Relaxed structures from a DFT study of Ga in place of Al at the 180° domain wall on (11-20) in wurtzite AlN

They can include metastable forms and reference structures, such as a clean host or a free molecule. Learned potentials proposed many of the starting structures, and made any amorphous part.

The defect with the wall at one place (Al119GaN120), relaxed in r2SCAN+rVV10:
240
Lattice="9.9454 0 0 0 10.7515 0 -0.0003 2.6871 23.3518" pbc="T T T"
N 2.795 2.966 0.817
Al 4.71 2.978 0.823
N 7.767 2.966 0.818
Al 9.682 2.979 0.823
N 0.308 4.742 0.817
Al 2.224 4.73 0.822
N 5.281 4.742 0.817
Al 7.196 4.73 0.822
N 2.795 8.342 0.817
N 7.767 8.342 0.817
Al 4.71 8.354 0.822
Al 9.682 8.354 0.822
N 0.308 10.118 0.818
Al 2.224 10.106 0.822
N 5.281 10.118 0.817
Al 7.196 10.106 0.822
N 2.805 0.274 2.349
Al 4.696 0.272 2.344
N 7.778 0.274 2.349
Al 9.669 0.273 2.345
N 0.319 2.058 2.349
Al 2.21 2.06 2.345
N 5.292 2.058 2.349
Al 7.182 2.06 2.345
Al 4.696 5.648 2.344
Al 9.669 5.648 2.344
N 2.805 5.65 2.349
N 7.778 5.65 2.349
N 0.319 7.434 2.349
Al 2.21 7.436 2.344
N 5.292 7.434 2.349
Al 7.183 7.436 2.344
N 2.801 2.957 3.899
Al 4.699 2.959 3.899
N 7.774 2.957 3.899
Al 9.671 2.959 3.899
Al 2.212 4.749 3.898
Al 7.185 4.749 3.899
N 0.315 4.751 3.898
N 5.287 4.751 3.898
N 2.801 8.333 3.899
Al 4.699 8.335 3.899
N 7.774 8.333 3.899
Al 9.671 8.335 3.899
N 0.315 10.127 3.899
Al 2.212 10.125 3.899
N 5.287 10.127 3.899
Al 7.185 10.125 3.899
N 0.319 2.058 5.449
N 5.292 2.058 5.449
N 2.806 5.65 5.448
N 7.778 5.65 5.448
N 0.319 7.434 5.448
N 5.292 7.434 5.449
N 2.805 11.025 5.449
N 7.778 11.026 5.449
Al 2.21 2.06 5.453
Al 7.183 2.06 5.453
Al 4.696 5.648 5.453
Al 9.669 5.648 5.452
Al 2.21 7.436 5.453
Al 7.183 7.436 5.453
Al 4.696 11.024 5.453
Al 9.669 11.024 5.453
N 2.795 2.966 6.981
Al 4.71 2.978 6.976
N 7.767 2.966 6.98
Al 9.682 2.978 6.975
N 0.309 4.742 6.978
Al 2.224 4.729 6.974
N 5.28 4.742 6.98
Al 7.196 4.73 6.975
N 2.795 8.342 6.981
N 7.767 8.342 6.98
Al 4.71 8.354 6.976
Al 9.682 8.354 6.975
N 0.308 10.118 6.98
Al 2.223 10.105 6.975
N 5.281 10.118 6.981
Al 7.196 10.106 6.976
Al 2.896 2.042 8.617
Al 7.869 2.042 8.617
N 4.811 2.054 8.612
N 9.784 2.054 8.61
Al 0.41 5.666 8.613
N 2.325 5.654 8.61
Al 5.382 5.666 8.616
N 7.297 5.654 8.61
Al 2.896 7.418 8.617
N 4.811 7.43 8.611
Al 7.869 7.418 8.616
N 9.784 7.43 8.61
Al 0.41 11.042 8.616
N 2.325 11.029 8.612
Al 5.383 11.042 8.617
N 7.298 11.03 8.611
Al 0.423 2.96 10.137
N 2.314 2.962 10.143
Al 5.396 2.96 10.139
N 7.287 2.962 10.143
Al 2.91 4.747 10.137
N 4.8 4.746 10.142
Al 7.883 4.748 10.137
N 9.773 4.746 10.137
Al 0.424 8.336 10.137
N 2.314 8.337 10.144
Al 5.396 8.336 10.139
N 7.287 8.337 10.143
Al 2.91 10.123 10.138
N 4.801 10.122 10.143
Al 7.882 10.123 10.138
N 9.773 10.121 10.142
Al 2.907 2.061 11.694
N 4.804 2.062 11.692
Al 7.88 2.061 11.695
N 9.778 2.059 11.689
Al 0.422 5.646 11.686
N 2.32 5.644 11.693
Al 5.395 5.647 11.692
N 7.289 5.647 11.69
Al 2.907 7.437 11.696
N 4.804 7.439 11.693
Al 7.88 7.438 11.695
N 9.779 7.439 11.693
Al 0.421 11.022 11.692
N 2.319 11.02 11.693
Al 5.393 11.022 11.695
N 7.29 11.021 11.692
Al 0.421 2.949 13.241
N 2.319 2.958 13.246
Al 5.394 2.954 13.245
N 7.289 2.954 13.246
Al 2.919 4.746 13.239
N 4.814 4.748 13.243
Al 7.87 4.748 13.242
N 9.761 4.728 13.208
Al 0.421 8.341 13.241
N 2.319 8.334 13.247
Al 5.394 8.336 13.243
N 7.289 8.336 13.243
Al 2.906 10.127 13.246
N 4.804 10.127 13.246
Al 7.879 10.127 13.245
N 9.777 10.131 13.244
Al 2.907 2.062 14.799
N 4.804 2.062 14.799
Al 7.88 2.062 14.799
N 9.779 2.063 14.799
Ga 0.428 5.646 14.799
N 2.377 5.646 14.799
Al 5.393 5.646 14.799
N 7.293 5.646 14.799
Al 2.919 7.446 14.799
N 4.814 7.442 14.799
Al 7.87 7.442 14.799
N 9.761 7.483 14.799
Al 0.42 11.022 14.799
N 2.318 11.022 14.799
Al 5.393 11.021 14.799
N 7.292 11.021 14.799
Al 0.421 2.95 16.356
N 2.319 2.958 16.352
Al 5.394 2.954 16.352
N 7.289 2.953 16.352
Al 2.919 4.746 16.358
N 4.814 4.748 16.355
Al 7.87 4.747 16.355
N 9.761 4.728 16.39
Al 0.421 8.341 16.356
N 2.319 8.334 16.351
Al 5.394 8.336 16.354
N 7.289 8.336 16.355
Al 2.907 10.127 16.351
N 4.804 10.127 16.352
Al 7.88 10.127 16.352
N 9.777 10.131 16.354
Al 2.906 2.061 17.905
N 4.804 2.061 17.905
Al 7.879 2.061 17.905
Al 0.421 5.646 17.914
N 2.319 5.645 17.904
Al 5.394 5.646 17.907
N 7.289 5.647 17.908
Al 2.906 7.438 17.904
N 4.804 7.438 17.904
Al 7.879 7.438 17.904
N 9.778 7.438 17.904
Al 0.42 11.021 17.908
N 2.318 11.021 17.904
Al 5.393 11.021 17.905
N 7.29 11.021 17.905
N 9.777 12.81 17.908
Al 0.42 2.958 19.456
N 2.318 2.957 19.457
Al 5.393 2.958 19.454
N 7.291 2.957 19.457
Al 2.907 4.749 19.456
Al 7.88 4.75 19.456
N 4.804 4.75 19.458
N 9.778 4.75 19.463
Al 0.421 8.334 19.456
N 2.318 8.332 19.456
Al 5.394 8.334 19.454
N 7.291 8.333 19.457
Al 2.907 10.124 19.454
N 4.805 10.126 19.457
Al 7.879 10.125 19.455
N 9.777 10.125 19.458
Al 0.424 5.648 21.015
N 2.314 5.649 21.007
Al 5.396 5.648 21.012
N 7.286 5.649 21.008
Al 2.91 7.435 21.011
N 4.801 7.434 21.006
Al 7.882 7.435 21.012
N 9.773 7.433 21.007
Al 0.423 11.023 21.012
N 2.314 11.025 21.006
Al 5.396 11.024 21.011
N 7.287 11.025 21.006
Al 2.91 12.81 21.011
N 4.801 12.809 21.006
Al 7.883 12.811 21.011
N 9.773 12.809 21.007
Al 0.41 2.978 22.534
N 2.325 2.965 22.538
Al 5.382 2.978 22.533
N 7.298 2.965 22.538
Al 2.896 4.729 22.533
N 4.811 4.741 22.539
Al 7.869 4.729 22.534
N 9.784 4.741 22.541
N 2.325 8.341 22.538
N 7.298 8.341 22.538
Al 0.41 8.354 22.533
Al 5.383 8.354 22.533
Al 2.896 10.105 22.533
N 4.811 10.117 22.538
Al 7.869 10.105 22.533
N 9.784 10.117 22.538

The defect with the wall at one place (Al119GaN120), relaxed in r2SCAN+rVV10:
240
Lattice="9.9454 0 0 0 10.7515 0 -0.0003 2.6871 23.3518" pbc="T T T"
N 2.802 2.967 0.817
Al 4.717 2.979 0.823
N 7.775 2.966 0.817
Al 9.69 2.979 0.822
N 0.316 4.742 0.816
Al 2.231 4.73 0.822
N 5.289 4.743 0.817
Al 7.204 4.73 0.822
N 2.803 8.343 0.816
N 7.775 8.342 0.816
Al 4.718 8.355 0.821
Al 9.69 8.355 0.818
N 0.316 10.118 0.816
Al 2.231 10.106 0.822
N 5.289 10.119 0.817
Al 7.204 10.106 0.822
N 2.813 0.274 2.349
Al 4.704 0.273 2.344
N 7.786 0.274 2.349
Al 9.677 0.273 2.343
N 0.327 2.058 2.348
Al 2.218 2.06 2.344
N 5.299 2.059 2.349
Al 7.19 2.06 2.344
Al 4.704 5.649 2.344
Al 9.677 5.649 2.342
N 2.813 5.651 2.349
N 7.786 5.65 2.349
N 0.327 7.435 2.342
Al 2.217 7.436 2.342
N 5.3 7.435 2.348
Al 7.19 7.436 2.342
N 2.809 2.958 3.898
Al 4.707 2.959 3.901
N 7.781 2.958 3.898
Al 9.679 2.959 3.898
N 0.323 4.748 3.894
Al 2.22 4.749 3.9
Al 7.193 4.749 3.9
N 5.296 4.751 3.898
N 2.811 8.335 3.895
Al 4.706 8.336 3.898
N 7.781 8.333 3.899
Al 9.678 8.335 3.892
N 0.321 10.127 3.899
Al 2.22 10.126 3.901
N 5.296 10.127 3.899
Al 7.193 10.126 3.901
N 0.323 2.068 5.449
Al 9.679 5.638 5.447
N 0.339 7.416 5.413
Al 2.231 7.436 5.447
N 5.286 7.436 5.449
Al 7.181 7.435 5.445
N 2.811 11.024 5.449
Al 4.706 11.024 5.449
Al 9.679 11.03 5.447
Al 2.221 2.064 5.451
N 5.296 2.064 5.452
Al 7.194 2.064 5.451
N 2.811 5.642 5.452
Al 4.706 5.642 5.451
N 7.781 5.646 5.452
N 7.781 11.023 5.453
N 2.808 2.958 7.005
Al 4.707 2.958 7.005
N 7.782 2.959 7.005
Al 9.68 2.959 7.005
N 5.296 4.75 7.005
N 0.321 4.752 7.005
Al 2.22 4.75 7.005
Al 7.193 4.751 7.005
N 2.807 8.334 7.005
Al 4.707 8.334 7.005
N 7.723 8.334 7.005
Ga 9.672 8.334 7.005
Al 2.23 10.131 7.005
N 5.286 10.131 7.005
Al 7.181 10.134 7.005
N 0.339 10.171 7.005
N 0.323 2.068 8.56
Al 2.22 2.064 8.558
N 5.296 2.064 8.557
Al 7.193 2.064 8.557
N 2.811 5.642 8.558
Al 4.706 5.642 8.558
N 7.781 5.646 8.558
Al 9.678 5.638 8.562
N 0.339 7.416 8.596
Al 2.23 7.436 8.561
N 5.286 7.436 8.561
Al 7.181 7.434 8.564
N 2.811 11.024 8.561
Al 4.706 11.024 8.56
N 7.78 11.022 8.557
Al 9.678 11.03 8.562
N 2.81 2.958 10.111
Al 4.707 2.958 10.111
N 7.781 2.958 10.11
Al 9.679 2.958 10.114
N 0.323 4.747 10.114
Al 2.22 4.75 10.111
N 5.296 4.75 10.111
Al 7.193 4.75 10.111
N 2.811 8.336 10.114
Al 4.706 8.335 10.113
N 7.781 8.333 10.11
Al 9.679 8.334 10.12
N 0.321 10.126 10.11
Al 2.22 10.126 10.11
N 5.296 10.126 10.11
Al 7.194 10.126 10.11
N 0.322 2.062 11.664
Al 2.22 2.061 11.661
N 5.295 2.062 11.662
Al 7.193 2.061 11.661
N 2.808 5.646 11.662
Al 4.706 5.647 11.661
N 7.782 5.645 11.663
Al 9.68 5.647 11.662
N 0.322 7.439 11.669
Al 2.22 7.438 11.662
N 5.296 7.438 11.664
Al 7.193 7.437 11.662
N 2.808 11.021 11.663
Al 4.706 11.022 11.661
N 7.782 11.021 11.662
Al 9.679 11.022 11.662
N 2.813 2.962 13.212
Al 4.704 2.961 13.217
N 7.785 2.962 13.212
Al 9.676 2.96 13.218
N 0.327 4.746 13.213
Al 2.217 4.748 13.217
N 5.299 4.746 13.212
Al 7.19 4.747 13.217
N 2.813 8.338 13.213
Al 4.704 8.336 13.218
N 7.785 8.338 13.213
Al 9.676 8.336 13.221
N 0.326 10.122 13.213
Al 2.217 10.123 13.217
N 5.299 10.122 13.212
Al 7.19 10.123 13.217
Al 2.231 2.042 14.739
Al 7.204 2.042 14.739
N 0.316 2.054 14.744
N 5.288 2.054 14.744
N 2.802 5.654 14.744
Al 4.717 5.666 14.739
N 7.775 5.654 14.744
Al 9.69 5.666 14.74
N 0.316 7.43 14.746
Al 2.231 7.418 14.74
N 5.288 7.43 14.744
Al 7.203 7.417 14.739
N 2.802 11.03 14.744
Al 4.717 11.042 14.739
N 7.775 11.03 14.744
Al 9.69 11.042 14.739
Al 0.417 2.978 16.38
N 2.333 2.966 16.375
Al 5.39 2.978 16.38
N 7.305 2.966 16.375
Al 2.904 4.73 16.38
N 4.819 4.742 16.375
Al 7.876 4.73 16.38
N 9.791 4.742 16.375
N 2.333 8.342 16.375
N 7.305 8.342 16.375
Al 0.418 8.354 16.381
Al 5.39 8.354 16.38
Al 2.904 10.106 16.38
N 4.819 10.118 16.375
Al 7.877 10.105 16.38
N 9.792 10.118 16.375
Al 2.917 2.06 17.902
Al 7.89 2.06 17.902
Al 0.431 5.648 17.902
N 2.322 5.65 17.907
Al 5.404 5.648 17.902
N 7.294 5.65 17.907
Al 2.917 7.436 17.902
N 4.808 7.434 17.907
Al 7.89 7.436 17.902
N 9.781 7.434 17.907
Al 0.431 11.024 17.902
N 2.322 11.026 17.906
Al 5.404 11.024 17.902
N 7.294 11.025 17.906
N 4.808 12.81 17.906
N 9.781 12.81 17.906
Al 0.428 2.959 19.456
N 2.326 2.957 19.456
Al 5.401 2.959 19.456
N 7.299 2.957 19.456
Al 2.915 4.749 19.456
Al 7.888 4.749 19.456
N 4.812 4.751 19.456
N 9.785 4.751 19.456
Al 0.428 8.335 19.457
N 2.326 8.333 19.457
Al 5.401 8.335 19.457
N 7.299 8.333 19.457
Al 2.915 10.125 19.456
N 4.813 10.127 19.456
Al 7.888 10.125 19.456
N 9.785 10.127 19.456
Al 0.431 5.648 21.011
N 2.322 5.65 21.006
Al 5.404 5.648 21.011
N 7.294 5.649 21.006
Al 2.917 7.436 21.011
N 4.808 7.434 21.006
Al 7.89 7.435 21.011
N 9.781 7.434 21.006
Al 0.431 11.024 21.01
N 2.322 11.025 21.006
Al 5.404 11.024 21.011
N 7.294 11.025 21.006
Al 2.917 12.811 21.011
N 4.808 12.81 21.006
Al 7.89 12.811 21.011
N 9.781 12.81 21.006
Al 0.418 2.978 22.532
N 2.333 2.966 22.538
Al 5.39 2.978 22.533
N 7.305 2.966 22.538
Al 2.904 4.73 22.533
N 4.819 4.742 22.538
Al 7.876 4.729 22.533
N 9.791 4.742 22.538
N 2.333 8.342 22.538
N 7.305 8.341 22.538
Al 0.417 8.354 22.532
Al 5.39 8.354 22.533
Al 2.904 10.105 22.532
N 4.819 10.117 22.538
Al 7.876 10.105 22.532
N 9.791 10.117 22.536

The defect with the wall at one place (Al119GaN120), relaxed in r2SCAN+rVV10:
240
Lattice="9.9454 0 0 0 10.7515 0 -0.0003 2.6871 23.3518" pbc="T T T"
N 2.795 2.966 0.816
Al 4.71 2.978 0.821
N 7.768 2.966 0.816
Al 9.683 2.978 0.821
N 0.309 4.742 0.816
Al 2.224 4.729 0.821
N 5.281 4.742 0.816
Al 7.196 4.729 0.821
N 2.795 8.341 0.816
N 7.767 8.341 0.816
Al 4.71 8.354 0.821
Al 9.683 8.354 0.821
N 0.308 10.117 0.815
Al 2.224 10.105 0.821
N 5.281 10.117 0.816
Al 7.196 10.105 0.821
N 2.806 0.274 2.347
Al 4.697 0.272 2.343
N 7.778 0.274 2.347
Al 9.669 0.272 2.342
N 0.319 2.058 2.347
Al 2.21 2.059 2.343
N 5.292 2.058 2.348
Al 7.183 2.06 2.343
N 2.806 5.649 2.348
Al 4.697 5.647 2.343
N 7.778 5.649 2.348
Al 9.669 5.648 2.343
N 0.32 7.433 2.348
Al 2.21 7.435 2.343
N 5.292 7.433 2.348
Al 7.183 7.435 2.343
N 2.801 2.956 3.898
Al 4.699 2.958 3.898
N 7.774 2.956 3.898
Al 9.672 2.959 3.897
Al 2.213 4.748 3.898
Al 7.185 4.748 3.898
N 0.315 4.75 3.897
N 5.288 4.75 3.898
N 2.801 8.332 3.898
Al 4.699 8.334 3.898
N 7.774 8.332 3.898
Al 9.672 8.334 3.897
N 0.315 10.126 3.896
Al 2.213 10.124 3.897
N 5.288 10.126 3.897
Al 7.185 10.124 3.897
N 0.319 2.057 5.447
N 5.292 2.058 5.448
N 2.806 5.649 5.448
N 7.778 5.649 5.448
N 0.319 7.433 5.447
N 5.292 7.433 5.448
N 2.806 11.025 5.447
N 7.778 11.025 5.447
Al 9.669 11.023 5.449
Al 2.21 2.059 5.452
Al 7.183 2.06 5.452
Al 4.697 5.647 5.452
Al 9.669 5.647 5.452
Al 2.21 7.435 5.452
Al 7.183 7.435 5.452
Al 4.697 11.023 5.451
N 2.794 2.964 6.98
Al 4.709 2.977 6.975
N 7.768 2.965 6.979
Al 9.683 2.977 6.974
N 0.309 4.74 6.978
Al 2.224 4.728 6.974
N 5.281 4.741 6.98
Al 7.196 4.729 6.975
N 2.795 8.34 6.979
N 7.767 8.342 6.98
Al 4.71 8.353 6.975
Al 9.683 8.354 6.973
N 0.311 10.117 6.973
Al 2.225 10.104 6.973
N 5.28 10.117 6.978
Al 7.196 10.105 6.974
Al 2.896 2.041 8.617
Al 7.87 2.042 8.616
N 4.81 2.054 8.612
N 9.786 2.054 8.611
Al 0.411 5.665 8.613
N 2.326 5.652 8.61
Al 5.383 5.665 8.616
N 7.297 5.653 8.611
Al 2.897 7.416 8.615
N 4.811 7.429 8.61
Al 7.87 7.416 8.616
N 9.785 7.426 8.606
Al 0.411 11.042 8.607
N 2.326 11.027 8.611
Al 5.384 11.043 8.614
N 7.295 11.031 8.608
Al 0.425 2.968 10.134
N 2.316 2.961 10.145
Al 5.397 2.962 10.137
N 7.285 2.963 10.14
Al 2.91 4.748 10.139
N 4.8 4.747 10.144
Al 7.883 4.748 10.138
N 9.774 4.751 10.141
Al 0.425 8.327 10.134
N 2.316 8.336 10.143
Al 5.397 8.332 10.138
N 7.285 8.332 10.143
Al 2.922 10.118 10.132
N 4.81 10.119 10.14
Al 7.873 10.12 10.135
N 9.757 10.099 10.104
Al 2.92 2.069 11.696
N 4.814 2.067 11.694
Al 7.87 2.066 11.696
N 9.761 2.107 11.694
Al 0.42 5.646 11.696
N 2.318 5.645 11.694
Al 5.394 5.646 11.696
N 7.292 5.644 11.694
Al 2.907 7.437 11.696
N 4.804 7.437 11.694
Al 7.88 7.437 11.696
N 9.779 7.439 11.694
Ga 0.429 11.022 11.696
N 2.377 11.02 11.694
Al 5.394 11.021 11.696
N 7.293 11.02 11.694
N 2.319 2.958 13.247
Al 5.394 2.959 13.25
Al 2.907 4.751 13.247
N 4.804 4.751 13.248
Al 7.879 4.751 13.248
N 2.319 8.333 13.248
Al 5.394 8.329 13.248
N 7.289 8.329 13.248
Al 0.421 2.965 13.252
N 7.289 2.96 13.251
N 9.777 4.755 13.25
Al 0.421 8.325 13.251
Al 2.919 10.121 13.254
N 4.814 10.123 13.251
Al 7.869 10.123 13.251
N 9.761 10.103 13.286
Al 2.907 2.061 14.799
N 4.804 2.062 14.8
Al 7.88 2.061 14.8
N 9.779 2.061 14.8
Al 0.421 5.645 14.803
N 2.318 5.645 14.8
Al 5.393 5.645 14.8
N 7.29 5.645 14.801
Al 2.907 7.436 14.801
N 4.804 7.436 14.801
Al 7.88 7.436 14.801
N 9.777 7.434 14.804
Al 0.422 11.021 14.809
N 2.319 11.02 14.799
Al 5.394 11.022 14.803
N 7.289 11.023 14.804
Al 0.42 2.957 16.353
N 2.318 2.957 16.352
Al 5.393 2.957 16.352
N 7.291 2.957 16.352
Al 2.907 4.748 16.352
N 4.805 4.749 16.352
Al 7.879 4.749 16.352
N 9.777 4.748 16.353
Al 0.42 8.333 16.354
N 2.318 8.333 16.352
Al 5.393 8.333 16.352
N 7.291 8.333 16.352
Al 2.907 10.124 16.353
N 4.804 10.125 16.353
Al 7.88 10.125 16.353
N 9.777 10.125 16.358
Al 2.907 2.061 17.904
N 4.804 2.061 17.904
Al 7.879 2.061 17.904
N 9.777 2.061 17.904
Al 0.42 5.644 17.905
N 2.318 5.645 17.903
Al 5.393 5.645 17.904
N 7.291 5.645 17.904
Al 2.906 7.437 17.904
N 4.804 7.436 17.904
Al 7.879 7.437 17.904
N 9.777 7.436 17.905
Al 0.42 11.021 17.908
N 2.318 11.021 17.904
Al 5.393 11.02 17.905
N 7.291 11.021 17.905
Al 0.421 2.958 19.454
N 2.318 2.956 19.456
Al 5.394 2.958 19.454
N 7.291 2.957 19.456
Al 2.907 4.748 19.454
N 4.805 4.749 19.456
Al 7.88 4.748 19.454
N 9.777 4.749 19.456
Al 0.421 8.333 19.454
N 2.318 8.332 19.456
Al 5.393 8.333 19.454
N 7.291 8.332 19.456
Al 2.907 10.124 19.454
N 4.805 10.125 19.456
Al 7.88 10.124 19.455
N 9.777 10.125 19.458
Al 0.424 5.647 21.01
N 2.314 5.649 21.005
Al 5.396 5.647 21.01
N 7.287 5.649 21.005
Al 2.91 7.434 21.01
N 4.801 7.433 21.005
Al 7.883 7.434 21.01
N 9.773 7.433 21.006
Al 0.424 11.023 21.011
N 2.314 11.024 21.006
Al 5.396 11.023 21.011
N 7.287 11.024 21.006
Al 2.91 12.81 21.01
N 4.801 12.809 21.005
Al 7.883 12.81 21.01
N 9.773 12.809 21.005
Al 0.41 2.977 22.532
N 2.325 2.965 22.537
Al 5.383 2.977 22.532
N 7.298 2.965 22.537
Al 2.897 4.729 22.532
N 4.812 4.741 22.537
Al 7.869 4.729 22.532
N 9.784 4.741 22.537
N 2.325 8.34 22.537
N 7.298 8.341 22.537
Al 0.41 8.353 22.532
Al 5.383 8.353 22.532
Al 2.897 10.104 22.532
N 4.812 10.117 22.537
Al 7.869 10.104 22.532
N 9.784 10.116 22.538

The defect with the wall at one place (Al119GaN120), relaxed in r2SCAN+rVV10:
240
Lattice="9.9454 0 0 0 10.7515 0 -0.0003 2.6871 23.3518" pbc="T T T"
N 2.795 2.966 0.816
Al 4.71 2.978 0.821
N 7.767 2.966 0.816
Al 9.682 2.978 0.821
N 0.308 4.742 0.816
Al 2.223 4.729 0.821
N 5.281 4.742 0.816
Al 7.196 4.729 0.821
N 2.795 8.341 0.816
N 7.767 8.341 0.816
Al 4.71 8.354 0.821
Al 9.682 8.354 0.821
N 0.308 10.117 0.815
Al 2.223 10.105 0.821
N 5.281 10.117 0.815
Al 7.196 10.105 0.821
N 2.805 0.274 2.347
Al 4.696 0.272 2.342
N 7.778 0.274 2.347
Al 9.669 0.272 2.341
N 0.319 2.058 2.347
Al 2.21 2.059 2.342
N 5.292 2.058 2.348
Al 7.182 2.059 2.342
N 2.805 5.649 2.348
Al 4.696 5.648 2.342
N 7.778 5.649 2.348
Al 9.669 5.648 2.342
N 0.319 7.434 2.348
Al 2.21 7.435 2.342
N 5.292 7.434 2.348
Al 7.182 7.435 2.342
N 2.801 2.957 3.897
Al 4.699 2.958 3.899
N 7.774 2.957 3.896
Al 9.672 2.958 3.899
N 0.315 4.75 3.897
Al 2.213 4.749 3.899
N 5.287 4.75 3.897
Al 7.185 4.749 3.899
N 2.801 8.333 3.897
Al 4.699 8.334 3.899
N 7.774 8.333 3.897
Al 9.672 8.334 3.899
N 0.315 10.125 3.894
Al 2.213 10.125 3.899
N 5.287 10.126 3.896
Al 7.185 10.125 3.898
N 0.314 2.062 5.449
Al 2.212 2.061 5.447
N 5.287 2.062 5.45
Al 7.185 2.062 5.447
Al 4.699 5.646 5.447
N 7.774 5.645 5.45
Al 9.672 5.646 5.447
N 0.315 7.438 5.449
Al 2.212 7.437 5.447
N 5.288 7.438 5.449
Al 7.186 7.437 5.447
N 2.801 11.021 5.449
Al 4.699 11.022 5.446
N 7.774 11.021 5.448
Al 9.671 11.022 5.444
N 2.801 5.645 5.45
N 2.804 2.96 7
Al 4.695 2.96 7.004
N 7.778 2.962 6.998
Al 9.669 2.96 7.004
N 0.319 4.745 6.998
Al 2.209 4.746 7.004
N 5.291 4.746 6.999
Al 7.182 4.747 7.004
N 2.805 8.337 6.999
Al 4.696 8.335 7.004
N 7.778 8.337 6.999
Al 9.669 8.336 7.004
N 0.319 10.122 6.994
Al 2.21 10.123 7.004
N 5.291 10.121 6.996
Al 7.181 10.123 7.001
Al 2.225 2.038 8.528
Al 7.194 2.044 8.525
N 0.309 2.053 8.532
N 5.279 2.056 8.531
N 2.795 5.652 8.531
Al 4.71 5.665 8.526
N 7.767 5.653 8.53
Al 9.682 5.666 8.524
N 0.311 7.427 8.528
Al 2.225 7.416 8.525
N 5.28 7.429 8.531
Al 7.196 7.417 8.526
N 2.798 11.027 8.531
Al 4.715 11.042 8.524
N 7.76 11.032 8.527
Al 9.676 11.043 8.516
N 9.77 10.095 10.129
Al 0.412 2.986 10.163
N 2.327 2.965 10.164
Al 5.384 2.981 10.167
N 7.296 2.969 10.16
Al 2.896 4.73 10.169
N 4.811 4.744 10.164
Al 7.87 4.731 10.168
N 9.786 4.748 10.161
Al 0.412 8.344 10.165
N 2.327 8.339 10.163
Al 5.385 8.35 10.169
N 7.296 8.337 10.164
Al 2.911 10.099 10.163
N 4.824 10.116 10.159
Al 7.861 10.103 10.163
Al 2.923 2.066 11.691
N 4.811 2.062 11.697
Al 7.873 2.064 11.691
N 9.758 2.102 11.697
Al 0.424 5.648 11.692
N 2.314 5.648 11.697
Al 5.397 5.648 11.692
N 7.288 5.648 11.697
Al 2.91 7.434 11.692
N 4.8 7.433 11.697
Al 7.884 7.435 11.692
N 9.775 7.434 11.698
Ga 0.432 11.024 11.695
N 2.373 11.023 11.697
Al 5.398 11.023 11.691
N 7.29 11.024 11.696
N 2.32 2.956 13.246
Al 2.908 4.75 13.249
N 4.805 4.751 13.247
N 9.778 4.755 13.25
N 2.32 8.332 13.248
Al 5.395 8.33 13.25
N 7.29 8.328 13.247
Al 0.422 2.966 13.254
Al 5.395 2.96 13.251
N 7.289 2.959 13.25
Al 7.88 4.75 13.25
Al 0.422 8.325 13.255
Al 2.92 10.12 13.256
N 4.815 10.124 13.25
Al 7.87 10.122 13.253
N 9.761 10.103 13.287
Al 2.907 2.061 14.799
N 4.804 2.061 14.8
Al 7.88 2.062 14.8
N 9.779 2.061 14.8
Al 0.421 5.644 14.803
N 2.319 5.644 14.801
Al 5.393 5.645 14.8
N 7.29 5.645 14.801
Al 2.907 7.436 14.801
N 4.804 7.436 14.801
Al 7.88 7.436 14.8
N 9.777 7.433 14.805
Al 0.421 11.02 14.81
N 2.32 11.02 14.8
Al 5.394 11.022 14.803
N 7.289 11.023 14.804
Al 0.42 2.956 16.353
N 2.318 2.956 16.352
Al 5.393 2.957 16.352
N 7.291 2.957 16.352
Al 2.907 4.748 16.352
N 4.805 4.748 16.352
Al 7.879 4.748 16.352
N 9.777 4.747 16.354
Al 0.42 8.333 16.354
N 2.318 8.333 16.352
Al 5.393 8.333 16.352
N 7.291 8.333 16.352
Al 2.907 10.124 16.354
N 4.804 10.124 16.353
Al 7.88 10.125 16.354
N 9.777 10.124 16.359
Al 2.907 2.061 17.904
N 4.804 2.061 17.904
Al 7.879 2.061 17.904
N 9.777 2.061 17.905
Al 0.42 5.644 17.905
N 2.318 5.645 17.904
Al 5.393 5.644 17.904
N 7.291 5.645 17.904
Al 2.906 7.437 17.904
N 4.804 7.436 17.904
Al 7.879 7.437 17.904
N 9.777 7.436 17.905
Al 0.42 11.02 17.908
N 2.318 11.021 17.905
Al 5.393 11.02 17.905
N 7.29 11.021 17.905
Al 0.421 2.958 19.454
N 2.318 2.956 19.456
Al 5.393 2.957 19.454
N 7.291 2.956 19.456
Al 2.907 4.748 19.454
N 4.805 4.749 19.456
Al 7.88 4.748 19.454
N 9.777 4.749 19.457
Al 0.421 8.333 19.455
N 2.318 8.332 19.456
Al 5.393 8.333 19.454
N 7.291 8.332 19.456
Al 2.907 10.124 19.455
N 4.805 10.125 19.456
Al 7.88 10.124 19.455
N 9.777 10.125 19.459
Al 0.424 5.647 21.011
N 2.314 5.648 21.005
Al 5.396 5.647 21.01
N 7.287 5.649 21.005
Al 2.91 7.434 21.01
N 4.801 7.433 21.005
Al 7.883 7.434 21.01
N 9.773 7.433 21.006
Al 0.424 11.023 21.012
N 2.314 11.024 21.006
Al 5.396 11.023 21.011
N 7.287 11.024 21.006
Al 2.91 12.81 21.01
N 4.801 12.809 21.005
Al 7.883 12.81 21.01
N 9.773 12.809 21.006
Al 0.41 2.977 22.532
N 2.325 2.965 22.537
Al 5.382 2.977 22.531
N 7.298 2.965 22.537
Al 2.896 4.729 22.532
N 4.811 4.741 22.537
Al 7.869 4.729 22.532
N 9.784 4.741 22.537
N 2.325 8.34 22.537
N 7.298 8.341 22.537
Al 0.41 8.353 22.532
Al 5.383 8.353 22.532
Al 2.896 10.104 22.532
N 4.811 10.117 22.537
Al 7.869 10.104 22.532
N 9.784 10.116 22.538
